Relaxed structures: P-31m BaSb2O6(11-20) on F-43m InP(100)

2 cells of BaSb2O6(11-20) on 6 of InP(100), with [0001] along [001]; the film is strained by +2.2% and −4.1% in the plane and +1.4% along its normal. The learned potential PET-MAD placed the film on the substrate, for up to three pairs of terminations. DFT then relaxed up to 6 Å on each side of the interface, with the rest of the substrate held and the rest of the film rigid, and the same atoms of each slab alone.

The interface (14 Ba, 48 In, 84 O, 48 P and 28 Sb atoms), relaxed in r2SCAN+rVV10:
222
Lattice="4.162 4.162 0 -12.4861 12.4861 0 0 0 56" pbc="T T F"
P 0.004 6.188 6.576
P -4.158 10.35 6.576
P -8.32 14.512 6.576
In -1.606 6.25 8.399
In 1.602 6.253 8.409
In -5.768 10.412 8.399
In -2.56 10.415 8.409
In -9.93 14.574 8.399
In -6.722 14.577 8.409
P -2.086 4.17 9.81
P 2.081 4.167 9.807
P -6.248 8.332 9.81
P -2.081 8.329 9.807
P -10.41 12.494 9.81
P -6.243 12.491 9.807
In -0.003 0.025 11.305
In -0.002 4.137 11.301
In -4.165 4.187 11.305
In -8.328 8.349 11.305
In -4.164 8.3 11.301
In -8.326 12.461 11.301
P 0 2.081 12.77
P -4.162 6.243 12.77
P 0 6.243 12.77
P -8.324 10.405 12.77
P -4.162 10.405 12.77
P -8.324 14.567 12.77
In -2.081 2.081 14.241
In 2.081 2.081 14.241
In -6.243 6.243 14.241
In -2.081 6.243 14.241
In -10.405 10.405 14.241
In -6.243 10.405 14.241
P -2.081 4.162 15.713
P 2.081 4.162 15.713
P -6.243 8.324 15.713
P -2.081 8.324 15.713
P -10.405 12.486 15.713
P -6.243 12.486 15.713
In 0 0 17.184
In -4.162 4.162 17.184
In 0 4.162 17.184
In -8.324 8.324 17.184
In -4.162 8.324 17.184
In -8.324 12.486 17.184
P 0 2.081 18.656
P -4.162 6.243 18.656
P 0 6.243 18.656
P -8.324 10.405 18.656
P -4.162 10.405 18.656
P -8.324 14.567 18.656
In -2.081 2.081 20.127
In 2.081 2.081 20.127
In -6.243 6.243 20.127
In -2.081 6.243 20.127
In -10.405 10.405 20.127
In -6.243 10.405 20.127
P -2.081 4.162 21.599
P 2.081 4.162 21.599
P -6.243 8.324 21.599
P -2.081 8.324 21.599
P -10.405 12.486 21.599
P -6.243 12.486 21.599
In 0 0 23.07
In -4.162 4.162 23.07
In 0 4.162 23.07
In -8.324 8.324 23.07
In -4.162 8.324 23.07
In -8.324 12.486 23.07
P 0 2.081 24.542
P -4.162 6.243 24.542
P 0 6.243 24.542
P -8.324 10.405 24.542
P -4.162 10.405 24.542
P -8.324 14.567 24.542
In -2.048 2.171 26.02
In 2.068 2.222 26.015
In -2.082 6.163 26.024
In -2.101 10.325 26.025
In -6.254 10.361 26.001
In -6.237 14.545 26.023
P -10.521 12.547 27.366
P 2.159 4.295 27.488
P -6.321 8.313 27.518
P -1.995 8.255 27.488
P -2.013 4.163 27.587
P -6.253 12.393 27.565
In -4.127 7.66 28.661
In -8.449 12.82 28.78
In 0 0.541 29.02
In 0.117 7.594 29.034
In 0.118 4.684 29.099
In -8.32 8.543 29.061
P -9.5 10.696 29.962
P 1.09 2.548 30.099
O -6.845 14.481 30.054
P -4.603 5.689 30.251
O -1.931 9.801 30.653
O -8.374 16.511 31.03
O -8 8.261 31.185
O -3.734 6.13 31.433
O 2.107 5.983 31.622
Sb -5.883 8.112 31.921
Sb -0.155 1.545 32.059
Sb -2.11 3.846 32.066
Sb -8.367 10.059 32.15
Ba -8.549 14.42 32.448
O -6.473 9.991 32.478
Ba -2.01 7.895 32.623
O -0.391 3.355 32.904
O -8.434 11.761 33.208
O -10.927 13.967 33.172
O -1.844 5.501 33.446
O -4.454 8.377 33.421
O -6.739 7.242 33.525
O -3.253 3.326 33.663
O -9.267 9.37 33.728
O 3.43 4.699 33.756
O -4.888 5.336 34.147
O -11.201 11.277 34.247
Ba 0.869 4.915 34.64
Sb -3.068 4.922 34.847
Sb -5.186 7.147 34.809
Ba -5.089 11.015 34.756
Sb -11.571 13.16 34.843
Sb -9.352 11.1 34.858
O -3.33 6.821 35.459
O -9.662 12.95 35.454
O 0.81 2.359 35.868
O -7.685 10.94 35.885
O -1.46 4.761 35.988
O -5.358 8.714 35.985
O -3.844 3.97 36.44
O -6.209 6.335 36.355
O -10.07 10.146 36.459
O -12.413 12.47 36.515
O -1.926 1.936 36.901
O -8.169 8.179 36.901
Sb -0.069 1.677 37.546
Sb -2.188 3.796 37.546
Sb -6.312 7.92 37.546
Ba -2.168 7.936 37.543
Sb -8.431 10.039 37.546
Ba -8.411 14.179 37.543
O -0.331 3.538 38.185
O -6.574 9.781 38.185
O -2.285 5.481 38.592
O -4.632 7.84 38.596
O -8.528 11.724 38.592
O -10.875 14.083 38.596
O -0.747 0.757 39.191
O -3.095 3.113 39.195
O -6.99 7.001 39.191
O -9.338 9.356 39.195
O -5.047 5.058 39.596
O -11.29 11.301 39.596
Sb -3.191 4.798 40.241
Ba 0.954 4.815 40.238
Sb -5.31 6.918 40.241
Sb -9.434 11.042 40.241
Ba -5.289 11.058 40.238
Sb -11.553 13.161 40.241
O -3.453 6.66 40.88
O -9.696 12.903 40.88
O 0.837 2.36 41.286
O -1.511 4.719 41.291
O -5.407 8.603 41.286
O -7.754 10.962 41.291
O -3.868 3.879 41.886
O -6.217 6.234 41.89
O -10.111 10.122 41.886
O -12.46 12.477 41.89
O -1.926 1.936 42.291
O -8.169 8.179 42.291
Sb -0.069 1.677 42.936
Sb -2.188 3.796 42.936
Sb -6.312 7.92 42.936
Ba -2.168 7.936 42.933
Sb -8.431 10.039 42.936
Ba -8.411 14.179 42.933
O -0.331 3.538 43.575
O -6.574 9.781 43.575
O -2.285 5.481 43.982
O -4.632 7.84 43.987
O -8.528 11.724 43.982
O -10.875 14.083 43.987
O 3.404 4.915 44.581
O 1.045 7.272 44.58
O -2.839 11.158 44.581
O -5.198 13.515 44.58
O -0.931 9.183 45.086
O -7.174 15.427 45.086
Sb -3.196 4.782 45.632
Sb -5.329 6.918 45.634
Sb -9.439 11.025 45.632
Sb -11.572 13.161 45.634
Ba 1.098 4.966 45.924
Ba -5.145 11.209 45.924
O -3.476 6.636 46.302
O -9.719 12.879 46.302
O 0.93 2.432 46.558
O -1.439 4.8 46.556
O -5.313 8.675 46.558
O -7.682 11.043 46.556
O -0.078 0.189 47.318
O -3.681 3.791 47.317
O -6.321 6.432 47.318
O -9.924 10.034 47.317
Sb 0.21 1.942 48.327
O -1.78 2.09 48.344
Sb -1.927 4.081 48.325
Ba -2.259 7.853 48.33
Sb -6.033 8.185 48.327
O -8.023 8.333 48.344
Sb -8.17 10.324 48.325
Ba -8.502 14.096 48.33
O 0.017 3.887 48.684
O -6.226 10.13 48.684
O -2.385 5.489 49.418
O -4.623 7.726 49.418
O -8.628 11.732 49.418
O -10.866 13.969 49.418

The strained slab of P-31m BaSb2O6(11-20) alone (14 Ba, 84 O and 28 Sb atoms), relaxed in r2SCAN+rVV10:
126
Lattice="4.162 4.162 0 -12.4861 12.4861 0 0 0 32" pbc="T T F"
O -3.869 4.014 6.847
O -10.112 10.257 6.847
O -6.121 6.263 6.851
O -12.364 12.506 6.851
O 1.884 5.775 7.621
O -4.359 12.018 7.622
Sb -0.329 1.431 7.933
O -0.477 3.414 7.865
Sb -2.461 3.562 7.931
Sb -6.572 7.673 7.933
Ba -2.077 8.054 7.94
O -6.721 9.657 7.865
Sb -8.704 9.805 7.931
Ba -8.321 14.297 7.94
O 1.424 1.761 8.918
O -2.131 5.315 8.917
O -4.819 8.004 8.918
O -8.374 11.558 8.918
O 3.37 4.889 9.713
O 0.991 7.263 9.71
O -2.873 11.131 9.713
O -5.252 13.506 9.71
O -4.973 5.164 9.911
O -11.216 11.407 9.91
Ba 0.795 4.688 10.255
Ba -5.449 10.93 10.254
Sb -3.137 4.869 10.604
Sb -5.266 7 10.606
Sb -9.38 11.112 10.605
Sb -11.508 13.243 10.606
O -3.349 6.786 11.084
O -9.591 13.03 11.084
O 0.855 2.414 11.661
O -1.481 4.747 11.66
O -5.388 8.657 11.661
O -7.724 10.991 11.66
O -3.869 4.041 12.266
O -6.09 6.268 12.269
O -10.112 10.284 12.266
O -12.334 12.511 12.269
O -1.939 1.953 12.656
O -8.182 8.196 12.656
Sb -0.082 1.694 13.301
Sb -2.201 3.813 13.301
Sb -6.325 7.937 13.301
Ba -2.181 7.953 13.298
Sb -8.444 10.056 13.301
Ba -8.424 14.196 13.298
O -0.345 3.555 13.94
O -6.588 9.798 13.94
O -2.298 5.498 14.347
O -8.541 11.741 14.347
O 1.598 1.614 14.351
O -4.645 7.857 14.351
O -0.76 0.774 14.946
O -3.109 3.13 14.95
O -7.003 7.017 14.946
O -9.352 9.373 14.95
O -5.06 5.075 15.351
O -11.303 11.318 15.351
Sb -3.204 4.815 15.996
Ba 0.941 4.832 15.993
Sb -5.323 6.934 15.996
Sb -9.447 11.058 15.996
Ba -5.303 11.075 15.993
Sb -11.566 13.177 15.996
O -3.466 6.677 16.635
O -9.709 12.92 16.635
O 0.823 2.376 17.042
O -1.524 4.735 17.047
O -5.42 8.62 17.042
O -7.767 10.979 17.047
O -3.881 3.896 17.641
O -6.23 6.251 17.645
O -10.124 10.139 17.641
O -12.473 12.494 17.645
O -1.939 1.953 18.046
O -8.182 8.196 18.046
Sb -0.082 1.694 18.691
Sb -2.201 3.813 18.691
Sb -6.325 7.937 18.691
Ba -2.181 7.953 18.688
Sb -8.444 10.056 18.691
Ba -8.424 14.196 18.688
O -0.345 3.555 19.33
O -6.588 9.798 19.33
O 1.598 1.614 19.742
O -2.298 5.498 19.737
O -4.645 7.857 19.742
O -8.541 11.741 19.737
O 3.391 4.932 20.336
O 1.032 7.288 20.335
O -2.852 11.175 20.336
O -5.211 13.531 20.335
O -0.944 9.2 20.841
O -7.187 15.443 20.841
Sb -3.209 4.799 21.387
Sb -5.342 6.935 21.389
Sb -9.452 11.042 21.387
Sb -11.585 13.178 21.389
Ba 1.084 4.983 21.679
Ba -5.158 11.226 21.679
O -3.489 6.653 22.057
O -9.732 12.896 22.057
O 0.917 2.449 22.313
O -1.453 4.817 22.311
O -5.326 8.691 22.313
O -7.696 11.06 22.311
O -0.092 0.206 23.073
O -3.694 3.807 23.072
O -6.335 6.449 23.073
O -9.937 10.05 23.072
Sb 0.197 1.959 24.082
O -1.793 2.107 24.099
Sb -1.94 4.097 24.08
Ba -2.272 7.87 24.085
Sb -6.046 8.202 24.082
O -8.036 8.35 24.099
Sb -8.183 10.341 24.08
Ba -8.515 14.113 24.085
O 0.003 3.903 24.439
O -6.24 10.146 24.439
O -2.398 5.506 25.173
O -4.636 7.743 25.173
O -8.642 11.749 25.173
O -10.879 13.986 25.173

The interface (14 Ba, 48 In, 84 O, 48 P and 28 Sb atoms), relaxed in r2SCAN+rVV10:
222
Lattice="4.162 4.162 0 -12.4861 12.4861 0 0 0 56" pbc="T T F"
In -0.001 0.005 7.342
In -4.163 4.167 7.342
In -8.325 8.329 7.342
P 0.001 2.387 7.549
P 0.001 5.946 7.547
P -4.161 6.549 7.549
P -4.161 10.108 7.547
P -8.323 10.711 7.549
P -8.323 14.27 7.547
In 2.082 2.08 9.102
In -2.08 6.242 9.102
In 2.078 6.243 9.103
In -6.242 10.404 9.102
In -2.084 10.405 9.103
In -6.247 14.567 9.103
P -2.088 4.161 10.59
P 2.088 4.16 10.591
P -6.25 8.323 10.59
P -2.074 8.322 10.591
P -10.412 12.485 10.59
P -6.236 12.485 10.591
In 0 0 12.054
In -4.162 4.162 12.054
In 0 4.162 12.054
In -8.324 8.324 12.054
In -4.162 8.324 12.054
In -8.324 12.486 12.054
P 0 2.081 13.525
P -4.162 6.243 13.525
P 0 6.243 13.525
P -8.324 10.405 13.525
P -4.162 10.405 13.525
P -8.324 14.567 13.525
In -2.081 2.081 14.997
In 2.081 2.081 14.997
In -6.243 6.243 14.997
In -2.081 6.243 14.997
In -10.405 10.405 14.997
In -6.243 10.405 14.997
P -2.081 4.162 16.468
P 2.081 4.162 16.468
P -6.243 8.324 16.468
P -2.081 8.324 16.468
P -10.405 12.486 16.468
P -6.243 12.486 16.468
In 0 0 17.94
In -4.162 4.162 17.94
In 0 4.162 17.94
In -8.324 8.324 17.94
In -4.162 8.324 17.94
In -8.324 12.486 17.94
P 0 2.081 19.412
P -4.162 6.243 19.412
P 0 6.243 19.412
P -8.324 10.405 19.412
P -4.162 10.405 19.412
P -8.324 14.567 19.412
In -2.081 2.081 20.883
In 2.081 2.081 20.883
In -6.243 6.243 20.883
In -2.081 6.243 20.883
In -10.405 10.405 20.883
In -6.243 10.405 20.883
P -2.081 4.162 22.355
P 2.081 4.162 22.355
P -6.243 8.324 22.355
P -2.081 8.324 22.355
P -10.405 12.486 22.355
P -6.243 12.486 22.355
In 0 0 23.826
In -4.162 4.162 23.826
In 0 4.162 23.826
In -8.324 8.324 23.826
In -4.162 8.324 23.826
In -8.324 12.486 23.826
P -4.121 6.254 25.231
P 0.006 2.096 25.323
P 0.013 6.196 25.288
P -8.275 10.428 25.323
P -4.276 10.41 25.276
P -8.299 14.546 25.342
In -6.27 6.272 26.583
In -2.09 2.125 26.786
In -2.074 6.241 26.761
In -10.324 10.55 26.799
In -10.405 14.513 26.822
In -6.273 10.379 26.942
P -1.739 8.416 28.103
P -2.547 4.131 28.266
P -6.537 8.187 28.27
P -10.731 12.493 28.348
P 2.256 4.143 28.382
P -5.944 12.595 28.446
In -4.13 8.293 28.542
In -0.195 4.188 28.863
In -8.374 12.873 28.998
O -0.745 5.956 30.153
O -9.139 14.286 30.511
O -3.607 8.108 30.649
O -7.882 11.703 30.693
O -5.651 9.946 30.769
O 0.518 3.636 30.971
Sb 2.581 3.429 31.102
Sb -6.018 11.873 31.133
Ba -3.551 5.641 31.392
Sb 0.434 5.588 31.539
Sb -3.866 9.764 31.527
O 2.336 5.434 31.587
O -3.997 11.704 31.629
Ba -10.097 12.003 31.815
O -5.924 13.573 32.24
O -2.055 9.856 32.401
O -8.397 16.255 32.423
O 0.519 7.328 32.483
O 1.932 2.595 32.883
O -6.547 11.266 33.037
O -0.513 5.04 33.146
O -4.383 9.036 33.253
O -2.332 7.074 33.384
O -8.611 13.235 33.473
Ba -6.942 8.809 33.835
Ba -0.525 2.441 33.871
Sb -6.73 12.96 33.993
Sb -8.914 15.118 33.997
Sb -0.518 6.787 34.117
Sb -2.605 8.916 34.095
O -6.983 14.906 34.487
O -0.711 8.678 34.625
O 3.483 4.279 35.106
O 1.163 6.628 35.118
O -2.709 10.569 35.144
O -5.096 12.932 35.112
O -1.236 5.903 35.731
O -3.444 8.161 35.73
O -7.448 12.108 35.68
O -9.809 14.42 35.66
O 0.707 3.849 36.105
O -5.536 10.092 36.105
Sb 2.564 3.589 36.749
Ba -3.697 5.686 36.747
Sb 0.445 5.708 36.749
Sb -3.679 9.832 36.749
Ba -9.94 11.93 36.747
Sb -5.798 11.951 36.749
O 2.301 5.451 37.389
O -3.942 11.694 37.389
O 0.348 7.394 37.795
O -2 9.752 37.8
O -5.895 13.637 37.795
O -8.242 15.996 37.8
O 1.886 2.67 38.395
O -0.463 5.025 38.398
O -4.357 8.913 38.395
O -6.706 11.268 38.398
O -2.414 6.97 38.8
O -8.657 13.213 38.8
Ba -0.576 2.565 39.442
Sb -0.558 6.711 39.445
Ba -6.818 8.808 39.442
Sb -2.677 8.83 39.445
Sb -6.801 12.954 39.445
Sb -8.92 15.073 39.445
O -0.82 8.572 40.084
O -7.063 14.815 40.084
O 3.469 4.272 40.49
O 1.122 6.631 40.495
O -2.774 10.515 40.49
O -5.121 12.874 40.495
O -1.235 5.791 41.09
O -3.584 8.147 41.094
O -7.478 12.034 41.09
O -9.827 14.39 41.094
O 0.707 3.849 41.495
O -5.536 10.092 41.495
Sb 2.564 3.589 42.14
Ba -3.697 5.686 42.137
Sb 0.445 5.708 42.14
Sb -3.679 9.832 42.14
Ba -9.94 11.93 42.137
Sb -5.798 11.951 42.14
O 2.301 5.451 42.779
O -3.942 11.694 42.779
O 0.348 7.394 43.185
O -2 9.752 43.191
O -5.895 13.637 43.185
O -8.242 15.996 43.191
O 1.875 2.665 43.785
O -0.484 5.022 43.783
O -4.368 8.908 43.785
O -6.727 11.265 43.783
O -2.46 6.934 44.29
O -8.703 13.177 44.29
Sb -0.563 6.695 44.836
Sb -2.696 8.831 44.838
Sb -6.806 12.938 44.836
Sb -8.939 15.074 44.838
Ba -0.432 2.716 45.128
Ba -6.675 8.959 45.128
O -0.843 8.548 45.506
O -7.086 14.791 45.506
O 3.563 4.344 45.762
O 1.193 6.713 45.76
O -2.68 10.587 45.762
O -5.05 12.956 45.76
O -1.048 5.703 46.521
O -3.689 8.345 46.522
O -7.291 11.946 46.521
O -9.932 14.588 46.522
Sb 2.843 3.855 47.531
O 0.853 4.003 47.548
Ba -3.788 5.604 47.534
Sb 0.706 5.993 47.529
Sb -3.4 10.098 47.531
O -5.39 10.246 47.548
Ba -10.031 11.847 47.534
Sb -5.537 12.236 47.529
O -1.512 1.637 47.888
O -7.756 7.88 47.888
O 0.247 7.402 48.622
O -1.99 9.639 48.621
O -5.996 13.645 48.622
O -8.233 15.882 48.621
